Relaxed structures from a DFT study of these cases:
- TaCl5 adsorbed on a full inhibitor layer of butanethiol (bound by BuSH → C4H9* + S* + ½ H2; 2.7 per nm²) on bare W(110)
- the reaction TaCl5 → TaCl4* + Cl* at a full inhibitor layer of butanethiol (bound by BuSH → C4H9* + S* + ½ H2; 2.7 per nm²) on bare W(110)
- the reaction [S]* + TaCl5 → Cl* + [S]TaCl4* at a full inhibitor layer of butanethiol (bound by BuSH → C4H9* + S* + ½ H2; 2.7 per nm²) on bare W(110)
- TaCl5 adsorbed on a full inhibitor layer of butanethiol (bound by BuSH → C4H9* + S* + ½ H2; 2.7 per nm²), less one molecule per cell, on bare W(110)
- the reaction TaCl5 → TaCl4* + Cl* at a full inhibitor layer of butanethiol (bound by BuSH → C4H9* + S* + ½ H2; 2.7 per nm²), less one molecule per cell, on bare W(110)

They can include metastable forms and reference structures, such as a clean host or a free molecule. Learned potentials proposed many of the starting structures, and made any amorphous part.

A slab (C12Cl5H27S3TaW84), relaxed in r2SCAN+rVV10 with the first 42 atoms held:
132
Lattice="12.9382 0 0 -5.9863 11.47 0 0 0 25" pbc="T T F"
W 3.862 0.273 6
W 11.586 0.819 6
W 6.373 1.365 6
W 1.159 1.912 6
W 8.883 2.458 6
W 3.669 3.004 6
W -1.545 3.55 6
W 6.179 4.096 6
W 0.965 4.643 6
W 8.69 5.189 6
W 3.476 5.735 6
W -1.738 6.281 6
W 5.986 6.827 6
W 0.772 7.374 6
W 8.497 7.92 6
W 3.283 8.466 6
W -1.931 9.012 6
W 5.793 9.558 6
W 0.579 10.104 6
W -4.635 10.651 6
W 3.09 11.197 6
W 0 0 8.235
W 7.724 0.546 8.235
W 2.51 1.092 8.235
W 10.235 1.639 8.235
W 5.021 2.185 8.235
W -0.193 2.731 8.235
W 7.531 3.277 8.235
W 2.317 3.823 8.235
W 10.042 4.37 8.235
W 4.828 4.916 8.235
W -0.386 5.462 8.235
W 7.338 6.008 8.235
W 2.124 6.554 8.235
W -3.09 7.101 8.235
W 4.635 7.647 8.235
W -0.579 8.193 8.235
W 7.145 8.739 8.235
W 1.931 9.285 8.235
W -3.283 9.832 8.235
W 4.441 10.378 8.235
W -0.772 10.924 8.235
W 3.87 0.254 10.447
W -1.544 3.545 10.411
W 3.268 8.471 10.449
W 0.573 10.118 10.434
W 11.594 0.817 10.474
W 6.395 1.378 10.45
W 1.172 1.906 10.486
W 8.879 2.462 10.489
W 3.662 3.015 10.485
W 6.191 4.092 10.48
W 0.976 4.634 10.482
W 8.679 5.183 10.494
W 3.447 5.747 10.474
W -1.745 6.279 10.498
W 5.965 6.827 10.451
W 0.766 7.37 10.49
W 8.484 7.911 10.507
W -1.95 8.996 10.482
W 5.801 9.552 10.479
W -4.626 10.646 10.504
W 3.096 11.207 10.473
W 7.782 0.509 12.611
W 2.576 1.089 12.635
W 5.068 2.185 12.59
W -0.231 2.785 12.599
W 10.043 4.283 12.605
W -0.554 8.272 12.642
W 1.923 9.247 12.607
W 4.469 10.442 12.623
W -0.757 10.902 12.571
W 10.252 1.641 12.71
W 4.775 4.874 12.667
W -0.404 5.449 12.66
W 7.227 5.987 12.691
W 2.153 6.579 12.704
W 4.604 7.669 12.671
W 7.158 8.732 12.654
W -5.951 11.454 12.723
W 7.504 3.276 12.809
W 2.344 3.86 12.76
W -3.089 7.06 12.755
W -3.32 9.785 12.768
S 0.9 1.633 14.318
C 9.459 0.332 14.387
S 8.89 5.411 14.366
S -1.247 6.887 14.422
C 2.85 7.997 14.393
C -4.923 9.944 14.474
Cl 6.244 7.381 14.58
H 2.299 8.996 14.574
H -2.633 10.072 14.61
H 8.378 0.227 14.693
H 10.786 2.117 14.665
H -5.55 10.849 14.697
H 3.918 10.791 14.654
Cl 4.477 1.119 14.819
H 1.567 6.241 14.82
H 3.853 8.254 14.777
Ta 4.872 3.638 14.982
H 7.467 9.163 14.996
C -3.613 10.118 15.233
C 10.134 1.382 15.263
Cl 7.165 2.823 15.32
C 2.245 6.973 15.345
Cl 2.579 3.795 15.553
H -3.554 11.134 15.63
H 9.387 2.036 15.706
H 3.053 6.366 15.75
H 11.819 0.201 15.879
H -3.448 8.088 15.92
H 0.634 8.209 16.039
C 11.051 0.827 16.344
C -3.398 9.095 16.343
H -1.245 9.277 16.34
H -0.669 2.61 16.547
C 1.43 7.596 16.472
Cl 5.363 5.218 16.631
H 0.177 5.876 16.875
H 10.452 0.168 16.983
H 2.091 8.276 17.023
H -4.23 9.188 17.051
C -2.072 9.315 17.054
C 11.686 1.933 17.175
C 0.851 6.548 17.411
H -2.045 10.291 17.545
H 10.921 2.524 17.684
H -1.897 8.548 17.809
H -0.583 1.523 17.933
H 1.645 5.943 17.854
H 0.288 7.015 18.22
